Relaxed structures from a DFT study of Mn substituting for Al at the (112)[1-10] symmetric tilt grain boundary in θ-CuAl2

They can include metastable forms and reference structures, such as a clean host or a free molecule. Learned potentials proposed many of the starting structures, and made any amorphous part.

A periodic cell (Al91Cu46Mn, net moment 3.7 μB), relaxed in r2SCAN with the first 26 atoms held:
138
Lattice="8.4873 4.8752 0 0 9.7504 0 0 0 24.1337" pbc="T T T"
Cu 2.206 10.492 0.028
Al 5.259 6.214 0.235
Cu 5.397 8.657 0.212
Al 5.373 11.349 0.301
Al 1.018 3.475 0.866
Al 1.043 8.431 1.056
Cu 7.33 7.245 1.544
Cu 3.241 7.186 1.645
Cu 7.439 12.091 1.563
Cu 3.236 2.311 1.651
Al 3.938 4.649 1.85
Al 6.684 4.675 1.794
Al 3.839 9.618 1.832
Al 6.823 9.653 1.849
Cu 1.075 7.252 22.241
Cu 5.279 7.357 22.188
Al 4.603 9.841 22.171
Cu 5.276 12.266 22.185
Cu 1.073 2.346 22.286
Al 7.438 8.477 22.813
Al 7.352 13.242 23.09
Al 3.236 3.047 23.456
Al 3.141 7.976 23.458
Al 8.261 5.855 23.911
Al 8.46 10.733 23.936
Cu 2.489 5.522 24.067
Al 1.083 1.111 2.409
Al 1.129 5.884 2.397
Al 5.322 7.288 3.092
Al 5.343 12.122 3.079
Cu 7.45 6.033 3.746
Al 2.42 3.531 3.83
Cu 3.228 5.998 3.819
Al 2.437 8.401 3.828
Al 8.247 8.421 3.789
Cu 3.216 10.891 3.837
Cu 7.486 10.923 3.802
Al 8.251 13.323 3.773
Al 5.347 4.727 4.466
Al 5.343 9.607 4.47
Al 1.089 1.217 5.226
Al 1.113 6.086 5.229
Al 3.989 2.367 5.914
Cu 3.224 4.797 5.912
Cu 7.47 4.835 5.854
Al 3.993 7.24 5.904
Al 6.71 7.268 5.866
Cu 3.221 9.683 5.906
Cu 7.465 9.708 5.871
Al 6.697 12.153 5.876
Al 1.096 3.561 6.547
Al 1.1 8.432 6.531
Al 5.349 4.888 7.293
Al 5.343 9.771 7.311
Al 8.265 6.119 7.942
Cu 7.474 8.515 7.949
Al 8.28 11.01 7.924
Cu 3.213 3.608 8.009
Al 2.451 6.057 8.002
Cu 3.226 8.468 7.99
Al 2.443 10.937 7.998
Cu 7.474 13.381 7.954
Al 5.342 7.221 8.618
Al 5.342 12.122 8.642
Al 1.104 8.668 9.321
Al 1.083 3.707 9.368
Al 6.731 4.951 9.868
Al 6.785 9.889 9.866
Al 3.974 9.694 9.999
Cu 3.203 2.347 10.132
Al 3.853 4.783 10.109
Cu 3.189 7.255 10.129
Cu 7.399 7.347 10.128
Cu 7.417 12.28 10.217
Al 1.026 6.121 10.82
Al 1.109 1.401 11.071
Al 5.363 6.607 11.418
Al 5.247 11.593 11.418
Al 8.38 8.734 11.882
Al 0.23 8.751 11.861
Cu 5.861 9.081 11.92
Cu 6.313 4.115 12.131
Cu 3.092 5.97 12.294
Al 3.254 8.412 12.307
Al 3.075 3.293 12.373
Mn 7.475 11.128 12.823
Al 7.42 6.155 13.237
Cu 1.022 2.523 13.624
Cu 1.209 7.426 13.628
Cu 5.255 7.446 13.724
Cu 5.198 12.35 13.732
Al 1.493 4.991 13.789
Al 4.637 5.02 13.905
Al 1.83 9.965 13.862
Al 4.589 9.999 13.892
Al 7.338 8.829 14.429
Al 7.411 13.396 14.458
Al 3.123 2.516 15.142
Al 3.182 7.347 15.167
Al 0.243 1.312 15.837
Cu 1.003 3.727 15.836
Al 0.25 6.223 15.823
Cu 1.05 8.61 15.816
Cu 5.259 3.751 15.909
Al 6.045 6.233 15.903
Cu 5.263 8.645 15.882
Al 6.064 11.12 15.88
Al 3.133 5.025 16.53
Al 3.146 9.912 16.532
Al 7.381 8.553 17.266
Al 7.396 13.431 17.273
Al 1.78 2.486 17.92
Cu 1.016 4.928 17.92
Al 1.779 7.362 17.924
Cu 1.019 9.799 17.915
Cu 5.26 4.947 17.976
Al 4.494 7.393 17.961
Cu 5.265 9.837 17.974
Al 4.485 12.264 17.971
Al 7.387 6.206 18.582
Al 7.39 11.078 18.587
Al 3.137 4.857 19.366
Al 3.135 9.735 19.356
Cu 1.008 1.244 20.009
Al 0.205 3.623 19.983
Cu 1.008 6.12 20.008
Al 0.219 8.507 19.991
Al 6.041 3.688 20.052
Cu 5.264 6.158 20.05
Al 6.032 8.572 20.063
Cu 5.262 11.018 20.069
Al 3.129 2.508 20.689
Al 3.133 7.396 20.683
Al 7.388 5.94 21.376
Al 7.399 10.925 21.397
Al 1.728 4.75 21.906
Al 1.756 9.659 21.921
Al 4.544 4.929 22.076

A periodic cell (Al91Cu46Mn, net moment 3.8 μB), relaxed in r2SCAN with the first 26 atoms held:
138
Lattice="8.4873 4.8752 0 0 9.7504 0 0 0 24.1337" pbc="T T T"
Cu 2.206 10.492 0.028
Al 5.259 6.214 0.235
Cu 5.397 8.657 0.212
Al 5.373 11.349 0.301
Al 1.018 3.475 0.866
Al 1.043 8.431 1.056
Cu 7.33 7.245 1.544
Cu 3.241 7.186 1.645
Cu 7.439 12.091 1.563
Cu 3.236 2.311 1.651
Al 3.938 4.649 1.85
Al 6.684 4.675 1.794
Al 3.839 9.618 1.832
Al 6.823 9.653 1.849
Cu 1.075 7.252 22.241
Cu 5.279 7.357 22.188
Al 4.603 9.841 22.171
Cu 5.276 12.266 22.185
Cu 1.073 2.346 22.286
Al 7.438 8.477 22.813
Al 7.352 13.242 23.09
Al 3.236 3.047 23.456
Al 3.141 7.976 23.458
Al 8.261 5.855 23.911
Al 8.46 10.733 23.936
Cu 2.489 5.522 24.067
Al 1.085 1.109 2.409
Al 1.126 5.882 2.397
Al 5.321 7.293 3.09
Al 5.345 12.129 3.079
Cu 7.45 6.042 3.744
Al 2.418 3.537 3.825
Cu 3.225 6.007 3.816
Al 2.44 8.407 3.827
Al 8.245 8.429 3.789
Cu 3.221 10.896 3.834
Cu 7.484 10.928 3.802
Al 8.254 13.328 3.772
Al 5.346 4.736 4.463
Al 5.349 9.61 4.472
Al 1.093 1.222 5.221
Al 1.11 6.094 5.23
Cu 7.473 4.844 5.844
Al 3.994 2.381 5.903
Cu 3.219 4.806 5.903
Al 3.996 7.249 5.905
Al 6.704 7.276 5.877
Cu 3.228 9.694 5.902
Cu 7.465 9.714 5.875
Al 6.7 12.166 5.873
Al 1.099 3.565 6.53
Al 1.091 8.446 6.517
Al 5.351 4.928 7.276
Al 5.349 9.765 7.317
Al 8.263 6.125 7.944
Al 8.253 11.019 7.925
Cu 3.23 3.622 8.004
Al 2.438 6.069 7.979
Cu 3.219 8.481 7.973
Cu 7.48 8.501 7.955
Al 2.455 10.949 7.982
Cu 7.462 13.416 7.962
Al 5.358 12.126 8.627
Al 5.346 7.241 8.702
Al 1.096 3.635 9.324
Al 1.097 8.714 9.288
Al 6.722 4.981 9.91
Al 6.769 9.853 9.861
Al 3.943 9.669 10.029
Cu 3.232 2.345 10.113
Al 3.89 4.798 10.084
Cu 3.158 7.285 10.112
Cu 7.442 7.362 10.215
Cu 7.401 12.277 10.214
Al 1.014 6.124 10.59
Al 1.169 1.376 11.038
Mn 5.293 6.55 11.398
Al 5.25 11.554 11.405
Al 0.324 8.714 11.827
Al 0.077 3.918 11.876
Cu 6.025 9.073 12.017
Cu 6.384 4.034 12.131
Cu 2.962 5.876 12.198
Al 3.312 8.308 12.347
Al 3.109 3.249 12.367
Al 7.412 6.237 12.923
Al 7.484 11.175 12.916
Cu 1.041 2.503 13.633
Cu 1.186 7.353 13.646
Cu 5.251 12.316 13.733
Al 4.699 5.051 13.785
Cu 5.297 7.467 13.765
Al 1.835 9.923 13.843
Al 4.571 9.976 13.923
Al 1.718 4.95 13.978
Al 7.386 8.742 14.461
Al 7.425 13.566 14.464
Al 3.148 2.496 15.137
Al 3.192 7.341 15.189
Al 0.233 1.283 15.812
Cu 1.041 8.587 15.812
Cu 0.999 3.674 15.878
Cu 5.265 3.76 15.875
Al 0.237 6.196 15.852
Al 6.039 6.219 15.896
Cu 5.278 8.636 15.904
Al 6.069 11.111 15.899
Al 3.143 5.002 16.534
Al 3.141 9.898 16.534
Al 7.38 8.536 17.303
Al 7.389 13.408 17.275
Al 1.794 2.456 17.94
Cu 1.023 4.907 17.936
Al 1.783 7.346 17.926
Cu 1.015 9.778 17.914
Cu 5.258 4.934 17.968
Al 4.499 7.383 17.971
Cu 5.263 9.829 17.98
Al 4.496 12.259 17.964
Al 7.385 6.181 18.583
Al 7.391 11.065 18.596
Al 3.14 4.845 19.372
Al 3.133 9.73 19.358
Cu 1.004 1.229 20.012
Al 0.206 3.609 19.993
Al 6.039 3.679 20.05
Cu 1.009 6.111 20.013
Al 0.218 8.496 19.994
Cu 5.263 6.149 20.051
Al 6.032 8.568 20.071
Cu 5.263 11.011 20.074
Al 3.128 2.497 20.691
Al 3.134 7.389 20.683
Al 7.385 5.938 21.376
Al 7.398 10.925 21.4
Al 1.727 4.746 21.912
Al 1.754 9.655 21.923
Al 4.545 4.926 22.077

A periodic cell (Al91Cu46Mn, net moment 3.7 μB), relaxed in r2SCAN with the first 26 atoms held:
138
Lattice="8.4873 4.8752 0 0 9.7504 0 0 0 24.1337" pbc="T T T"
Cu 2.206 10.492 0.028
Al 5.259 6.214 0.235
Cu 5.397 8.657 0.212
Al 5.373 11.349 0.301
Al 1.018 3.475 0.866
Al 1.043 8.431 1.056
Cu 7.33 7.245 1.544
Cu 3.241 7.186 1.645
Cu 7.439 12.091 1.563
Cu 3.236 2.311 1.651
Al 3.938 4.649 1.85
Al 6.684 4.675 1.794
Al 3.839 9.618 1.832
Al 6.823 9.653 1.849
Cu 1.075 7.252 22.241
Cu 5.279 7.357 22.188
Al 4.603 9.841 22.171
Cu 5.276 12.266 22.185
Cu 1.073 2.346 22.286
Al 7.438 8.477 22.813
Al 7.352 13.242 23.09
Al 3.236 3.047 23.456
Al 3.141 7.976 23.458
Al 8.261 5.855 23.911
Al 8.46 10.733 23.936
Cu 2.489 5.522 24.067
Al 1.089 1.112 2.412
Al 1.129 5.884 2.398
Al 5.323 7.287 3.093
Al 5.348 12.12 3.079
Cu 7.454 6.034 3.747
Al 2.425 3.527 3.832
Cu 3.231 5.997 3.82
Al 2.444 8.4 3.832
Al 8.251 8.422 3.791
Cu 3.225 10.887 3.838
Cu 7.492 10.92 3.803
Al 8.256 13.32 3.771
Al 5.352 4.727 4.465
Al 5.356 9.604 4.475
Al 1.102 1.216 5.225
Al 1.117 6.083 5.234
Cu 7.48 4.834 5.849
Al 4.006 2.366 5.908
Cu 3.232 4.796 5.913
Al 4 7.235 5.907
Al 6.718 7.269 5.878
Cu 3.236 9.679 5.908
Cu 7.478 9.704 5.881
Al 6.715 12.148 5.876
Al 1.111 3.555 6.548
Al 1.109 8.433 6.536
Al 5.363 4.892 7.294
Al 5.359 9.761 7.314
Al 8.284 6.123 7.93
Cu 7.49 13.391 7.948
Cu 3.243 3.604 8.014
Al 2.463 6.047 8.009
Cu 3.227 8.463 7.987
Cu 7.493 8.501 7.97
Al 2.459 10.938 7.992
Al 8.288 11.005 7.95
Al 5.364 7.229 8.634
Al 5.365 12.107 8.628
Al 1.113 8.678 9.346
Al 1.111 3.704 9.355
Al 6.764 4.979 9.864
Al 6.785 9.854 9.877
Al 3.943 9.685 10.005
Cu 3.217 2.344 10.133
Al 3.936 4.769 10.105
Cu 3.227 7.245 10.119
Cu 7.431 7.367 10.205
Cu 7.414 12.26 10.188
Al 1.046 6.173 10.825
Al 1.151 1.362 11.041
Al 5.345 6.666 11.404
Al 5.269 11.515 11.416
Al 0.071 3.878 11.897
Al 0.124 8.787 11.863
Cu 6.151 4.095 12.005
Cu 6.088 9.072 12.071
Cu 3.113 5.988 12.287
Al 3.145 8.43 12.279
Al 3.165 3.3 12.375
Mn 7.498 6.237 12.908
Al 7.449 11.111 13.063
Cu 1.124 7.385 13.599
Cu 1.117 2.585 13.664
Cu 5.177 7.468 13.716
Cu 5.256 12.309 13.733
Al 1.712 9.97 13.815
Al 1.7 4.996 13.925
Al 4.715 5.035 13.861
Al 4.505 9.977 13.906
Al 7.378 13.644 14.404
Al 7.354 8.614 14.455
Al 3.157 2.517 15.155
Al 3.132 7.352 15.15
Al 0.22 1.338 15.803
Al 0.228 6.212 15.842
Cu 1.009 8.607 15.795
Cu 1.006 3.729 15.875
Cu 5.263 3.758 15.889
Al 6.039 6.251 15.87
Cu 5.232 8.642 15.886
Al 6.05 11.099 15.882
Al 3.138 5.038 16.54
Al 3.119 9.905 16.52
Al 7.363 8.566 17.28
Al 7.385 13.423 17.253
Al 1.777 2.481 17.931
Cu 1.011 4.93 17.937
Al 1.764 7.368 17.916
Cu 1.003 9.805 17.898
Cu 5.259 4.954 17.963
Al 4.48 7.391 17.964
Cu 5.248 9.835 17.975
Al 4.488 12.268 17.958
Al 7.381 6.206 18.573
Al 7.379 11.081 18.589
Al 3.121 9.734 19.348
Al 3.136 4.859 19.368
Cu 1.001 1.242 20.007
Al 0.199 3.623 19.989
Al 6.038 3.687 20.046
Cu 1.002 6.125 20.011
Cu 5.26 6.157 20.048
Al 0.214 8.51 19.986
Al 6.024 8.574 20.061
Cu 5.256 11.02 20.066
Al 3.126 2.508 20.687
Al 3.131 7.398 20.681
Al 7.384 5.938 21.373
Al 7.394 10.927 21.399
Al 1.724 4.751 21.909
Al 1.758 9.658 21.916
Al 4.544 4.928 22.075

A periodic cell (Al91Cu46Mn, net moment 3.6 μB), relaxed in r2SCAN with the first 26 atoms held:
138
Lattice="8.4873 4.8752 0 0 9.7504 0 0 0 24.1337" pbc="T T T"
Cu 2.206 10.492 0.028
Al 5.259 6.214 0.235
Cu 5.397 8.657 0.212
Al 5.373 11.349 0.301
Al 1.018 3.475 0.866
Al 1.043 8.431 1.056
Cu 7.33 7.245 1.544
Cu 3.241 7.186 1.645
Cu 7.439 12.091 1.563
Cu 3.236 2.311 1.651
Al 3.938 4.649 1.85
Al 6.684 4.675 1.794
Al 3.839 9.618 1.832
Al 6.823 9.653 1.849
Cu 1.075 7.252 22.241
Cu 5.279 7.357 22.188
Al 4.603 9.841 22.171
Cu 5.276 12.266 22.185
Cu 1.073 2.346 22.286
Al 7.438 8.477 22.813
Al 7.352 13.242 23.09
Al 3.236 3.047 23.456
Al 3.141 7.976 23.458
Al 8.261 5.855 23.911
Al 8.46 10.733 23.936
Cu 2.489 5.522 24.067
Al 1.079 1.109 2.409
Al 1.123 5.884 2.396
Al 5.316 7.294 3.092
Al 5.339 12.126 3.078
Cu 7.442 6.039 3.745
Al 2.412 3.535 3.824
Cu 3.217 6.002 3.817
Al 2.429 8.405 3.825
Al 8.241 8.426 3.793
Cu 3.207 10.894 3.836
Cu 7.477 10.929 3.801
Al 8.244 13.326 3.774
Al 5.332 4.733 4.46
Al 5.334 9.611 4.471
Al 1.079 1.225 5.226
Al 1.098 6.092 5.227
Cu 7.453 4.849 5.847
Al 3.968 2.374 5.91
Cu 3.2 4.804 5.91
Al 3.973 7.245 5.904
Al 6.692 7.279 5.862
Cu 3.21 9.686 5.904
Cu 7.449 9.713 5.868
Al 6.673 12.16 5.868
Al 1.066 3.564 6.548
Al 1.083 8.442 6.525
Al 5.32 4.898 7.283
Al 5.337 9.778 7.32
Al 8.234 6.132 7.948
Al 8.235 11.023 7.914
Cu 7.455 13.4 7.933
Cu 3.178 3.608 8.003
Al 2.421 6.065 7.99
Cu 3.209 8.481 7.991
Cu 7.442 8.514 7.958
Al 2.431 10.942 7.989
Al 5.334 7.228 8.629
Al 5.34 12.12 8.623
Al 1.079 8.728 9.309
Al 1.044 3.666 9.368
Al 6.654 4.96 9.834
Al 6.899 9.873 9.947
Al 3.991 9.688 10.007
Cu 3.203 2.338 10.112
Al 3.845 4.772 10.072
Cu 3.175 7.276 10.119
Cu 7.373 7.328 10.194
Cu 7.391 12.328 10.21
Al 0.991 6.131 10.646
Al 1.121 1.432 11.088
Al 5.282 6.6 11.412
Al 5.239 11.6 11.39
Al 0.264 8.777 11.842
Mn 0.073 3.934 11.884
Cu 5.865 9.073 11.942
Cu 6.32 4.135 12.112
Cu 2.972 5.899 12.207
Al 3.244 8.362 12.331
Al 3.057 3.275 12.36
Al 7.512 11.129 12.856
Al 7.474 6.252 12.997
Cu 1.171 7.408 13.645
Cu 1.075 2.485 13.691
Cu 5.29 7.442 13.727
Cu 5.264 12.323 13.708
Al 1.57 4.964 13.885
Al 4.605 5.024 13.865
Al 1.837 9.931 13.886
Al 4.563 9.979 13.914
Al 7.407 8.752 14.402
Al 7.43 13.532 14.446
Al 3.165 2.5 15.145
Al 3.191 7.345 15.165
Al 0.245 1.295 15.836
Cu 1.054 8.59 15.833
Cu 1.024 3.697 15.881
Cu 5.285 3.743 15.879
Al 0.271 6.208 15.875
Al 6.05 6.216 15.877
Cu 5.307 8.636 15.875
Al 6.091 11.1 15.882
Al 3.152 5.02 16.52
Al 3.167 9.891 16.537
Al 7.401 8.538 17.276
Al 7.405 13.411 17.275
Al 1.805 2.466 17.946
Cu 1.04 4.912 17.945
Al 1.806 7.35 17.936
Cu 1.03 9.79 17.917
Cu 5.272 4.933 17.964
Al 4.519 7.38 17.953
Cu 5.284 9.825 17.972
Al 4.511 12.252 17.957
Al 7.396 6.19 18.582
Al 7.405 11.065 18.595
Al 3.155 4.852 19.369
Al 3.149 9.731 19.356
Cu 1.014 1.231 20.014
Al 0.213 3.612 19.993
Cu 1.017 6.115 20.017
Cu 5.273 6.15 20.047
Al 0.226 8.497 19.994
Al 6.048 3.681 20.051
Al 6.038 8.565 20.066
Cu 5.274 11.011 20.07
Al 3.135 2.499 20.689
Al 3.141 7.392 20.682
Al 7.389 5.94 21.375
Al 7.403 10.929 21.401
Al 1.732 4.748 21.911
Al 1.753 9.656 21.927
Al 4.548 4.927 22.074

A periodic cell (Al91Cu46Mn, net moment 3.6 μB), relaxed in r2SCAN with the first 26 atoms held:
138
Lattice="8.4873 4.8752 0 0 9.7504 0 0 0 24.1337" pbc="T T T"
Cu 2.206 10.492 0.028
Al 5.259 6.214 0.235
Cu 5.397 8.657 0.212
Al 5.373 11.349 0.301
Al 1.018 3.475 0.866
Al 1.043 8.431 1.056
Cu 7.33 7.245 1.544
Cu 3.241 7.186 1.645
Cu 7.439 12.091 1.563
Cu 3.236 2.311 1.651
Al 3.938 4.649 1.85
Al 6.684 4.675 1.794
Al 3.839 9.618 1.832
Al 6.823 9.653 1.849
Cu 1.075 7.252 22.241
Cu 5.279 7.357 22.188
Al 4.603 9.841 22.171
Cu 5.276 12.266 22.185
Cu 1.073 2.346 22.286
Al 7.438 8.477 22.813
Al 7.352 13.242 23.09
Al 3.236 3.047 23.456
Al 3.141 7.976 23.458
Al 8.261 5.855 23.911
Al 8.46 10.733 23.936
Cu 2.489 5.522 24.067
Al 1.081 1.113 2.408
Al 1.125 5.882 2.397
Al 5.318 7.295 3.09
Al 5.34 12.129 3.078
Cu 7.444 6.043 3.744
Al 2.415 3.536 3.827
Cu 3.221 6.005 3.818
Al 2.435 8.408 3.827
Al 8.243 8.429 3.792
Cu 3.213 10.896 3.834
Cu 7.483 10.93 3.801
Al 8.25 13.329 3.774
Al 5.339 4.735 4.467
Al 5.34 9.616 4.467
Al 1.084 1.228 5.22
Al 1.106 6.104 5.234
Cu 7.461 4.845 5.844
Al 3.983 2.38 5.907
Cu 3.215 4.809 5.91
Al 3.978 7.251 5.904
Al 6.692 7.282 5.864
Cu 3.213 9.695 5.903
Cu 7.458 9.728 5.874
Al 6.693 12.171 5.871
Al 1.091 3.573 6.538
Al 1.08 8.45 6.541
Al 5.349 4.913 7.307
Al 5.329 9.781 7.303
Al 8.241 6.143 7.919
Cu 7.469 8.521 7.941
Al 8.259 11.029 7.944
Cu 3.223 3.626 8.009
Al 2.449 6.066 8.003
Cu 3.202 8.48 7.981
Al 2.427 10.954 7.983
Cu 7.45 13.416 7.961
Al 5.351 7.237 8.62
Al 5.35 12.13 8.629
Al 1.081 3.713 9.339
Al 1.081 8.697 9.331
Al 6.721 9.873 9.834
Al 6.936 4.988 9.992
Al 3.926 9.696 9.993
Cu 3.19 2.365 10.114
Al 3.951 4.776 10.095
Cu 3.206 7.267 10.117
Cu 7.398 7.426 10.184
Cu 7.386 12.246 10.21
Al 1.044 6.174 10.734
Al 1.105 1.347 10.983
Al 5.339 6.671 11.382
Al 5.204 11.553 11.396
Mn 0.351 8.753 11.837
Al 0.067 3.917 11.874
Cu 6.026 9.13 12.033
Cu 6.286 4.044 12.099
Cu 3.095 5.954 12.266
Al 3.157 8.409 12.301
Al 3.098 3.274 12.366
Al 7.506 11.23 12.791
Al 7.498 6.16 13.012
Cu 1.034 2.57 13.665
Cu 1.172 7.317 13.685
Cu 5.253 7.436 13.7
Cu 5.248 12.287 13.729
Al 1.717 9.95 13.81
Al 4.688 4.997 13.867
Al 4.495 9.962 13.926
Al 1.741 4.963 13.976
Al 7.366 8.765 14.433
Al 7.452 13.508 14.418
Al 3.142 2.491 15.137
Al 3.187 7.323 15.18
Al 0.249 1.3 15.843
Cu 1.051 8.585 15.823
Cu 1.004 3.692 15.89
Cu 5.3 3.73 15.883
Al 0.239 6.193 15.861
Al 6.061 6.214 15.878
Cu 5.276 8.617 15.876
Al 6.057 11.081 15.886
Al 3.16 4.996 16.547
Al 3.143 9.891 16.521
Al 7.377 8.533 17.288
Al 7.412 13.4 17.268
Al 1.804 2.46 17.941
Cu 1.026 4.911 17.939
Al 1.79 7.345 17.94
Cu 1.026 9.78 17.921
Cu 5.278 4.928 17.963
Al 4.505 7.369 17.958
Cu 5.265 9.813 17.976
Al 4.509 12.246 17.961
Al 7.397 6.182 18.586
Al 7.392 11.059 18.594
Al 3.15 4.848 19.371
Al 3.141 9.725 19.356
Cu 1.013 1.231 20.015
Al 0.209 3.607 19.994
Cu 1.01 6.107 20.016
Cu 5.271 6.143 20.049
Al 0.225 8.495 19.998
Al 6.046 3.676 20.051
Al 6.036 8.561 20.066
Cu 5.269 11.007 20.07
Al 3.133 2.499 20.688
Al 3.137 7.385 20.682
Al 7.39 5.943 21.377
Al 7.399 10.926 21.401
Al 1.726 4.747 21.914
Al 1.76 9.656 21.923
Al 4.549 4.926 22.077

A periodic cell (Al91Cu46Mn, net moment 3.9 μB), relaxed in r2SCAN with the first 26 atoms held:
138
Lattice="8.4873 4.8752 0 0 9.7504 0 0 0 24.1337" pbc="T T T"
Cu 2.206 10.492 0.028
Al 5.259 6.214 0.235
Cu 5.397 8.657 0.212
Al 5.373 11.349 0.301
Al 1.018 3.475 0.866
Al 1.043 8.431 1.056
Cu 7.33 7.245 1.544
Cu 3.241 7.186 1.645
Cu 7.439 12.091 1.563
Cu 3.236 2.311 1.651
Al 3.938 4.649 1.85
Al 6.684 4.675 1.794
Al 3.839 9.618 1.832
Al 6.823 9.653 1.849
Cu 1.075 7.252 22.241
Cu 5.279 7.357 22.188
Al 4.603 9.841 22.171
Cu 5.276 12.266 22.185
Cu 1.073 2.346 22.286
Al 7.438 8.477 22.813
Al 7.352 13.242 23.09
Al 3.236 3.047 23.456
Al 3.141 7.976 23.458
Al 8.261 5.855 23.911
Al 8.46 10.733 23.936
Cu 2.489 5.522 24.067
Al 1.087 1.111 2.408
Al 1.13 5.884 2.395
Al 5.322 7.296 3.088
Al 5.345 12.128 3.075
Cu 7.452 6.042 3.742
Al 2.422 3.537 3.829
Cu 3.231 6.006 3.817
Al 2.44 8.409 3.83
Al 8.252 8.429 3.784
Cu 3.221 10.898 3.836
Cu 7.488 10.931 3.797
Al 8.256 13.329 3.769
Al 5.35 4.732 4.461
Al 5.349 9.615 4.466
Al 1.094 1.228 5.221
Al 1.114 6.101 5.223
Cu 7.473 4.847 5.844
Al 3.997 2.383 5.906
Cu 3.226 4.814 5.911
Al 3.992 7.255 5.904
Al 6.71 7.281 5.86
Cu 3.228 9.698 5.907
Cu 7.469 9.72 5.863
Al 6.705 12.165 5.87
Al 1.101 3.573 6.534
Al 1.101 8.443 6.526
Al 5.356 4.909 7.284
Al 5.35 9.79 7.306
Al 8.265 6.134 7.93
Cu 7.481 8.524 7.938
Al 8.28 11.022 7.922
Cu 7.479 13.399 7.949
Cu 3.22 3.63 8.004
Al 2.449 6.077 8
Cu 3.224 8.491 7.99
Al 2.443 10.961 7.987
Al 5.346 7.242 8.611
Al 5.353 12.139 8.627
Al 1.1 8.693 9.318
Al 1.078 3.714 9.354
Al 6.712 4.972 9.848
Al 6.759 9.891 9.836
Al 3.95 9.715 10.01
Cu 3.208 2.377 10.114
Al 3.863 4.807 10.109
Cu 3.197 7.277 10.122
Cu 7.407 7.372 10.139
Cu 7.418 12.289 10.232
Al 1.049 6.151 10.788
Al 1.139 1.418 11.053
Al 5.348 6.652 11.394
Al 5.239 11.616 11.385
Al 0.222 8.812 11.848
Al 8.426 8.748 11.896
Cu 5.929 9.113 11.96
Cu 6.287 4.176 12.111
Cu 3.085 6.004 12.318
Al 3.213 8.441 12.291
Al 3.107 3.304 12.367
Al 7.457 11.173 12.891
Al 7.412 6.251 13.208
Cu 1.068 2.53 13.618
Cu 1.144 7.412 13.606
Cu 5.193 7.452 13.706
Cu 5.251 12.336 13.713
Al 1.56 4.976 13.857
Al 4.633 5.019 13.917
Al 1.822 9.965 13.876
Al 4.583 9.977 13.91
Mn 7.358 8.861 14.435
Al 7.399 13.53 14.467
Al 3.157 2.504 15.134
Al 3.14 7.331 15.155
Al 0.238 1.343 15.826
Cu 1.016 8.589 15.807
Cu 1.053 3.709 15.868
Cu 5.285 3.73 15.901
Al 0.238 6.177 15.859
Al 6.042 6.268 15.885
Cu 5.209 8.629 15.899
Al 6.066 11.066 15.898
Al 3.146 5.013 16.532
Al 3.128 9.897 16.531
Al 7.375 8.565 17.223
Al 7.394 13.391 17.287
Al 1.795 2.468 17.936
Cu 1.029 4.907 17.947
Al 1.763 7.348 17.928
Cu 1.005 9.791 17.903
Cu 5.27 4.942 17.962
Al 4.476 7.379 17.969
Cu 5.247 9.819 17.992
Al 4.501 12.252 17.971
Al 7.386 6.221 18.569
Al 7.387 11.044 18.609
Al 3.148 4.856 19.373
Al 3.123 9.733 19.36
Cu 1.002 1.233 20.008
Al 0.202 3.613 19.985
Cu 1.011 6.114 20.019
Cu 5.267 6.149 20.048
Al 0.218 8.498 19.994
Al 6.042 3.68 20.052
Al 6.032 8.564 20.062
Cu 5.258 11.012 20.076
Al 3.126 2.501 20.689
Al 3.135 7.39 20.684
Al 7.387 5.94 21.371
Al 7.397 10.926 21.403
Al 1.725 4.746 21.912
Al 1.754 9.657 21.921
Al 4.545 4.928 22.075
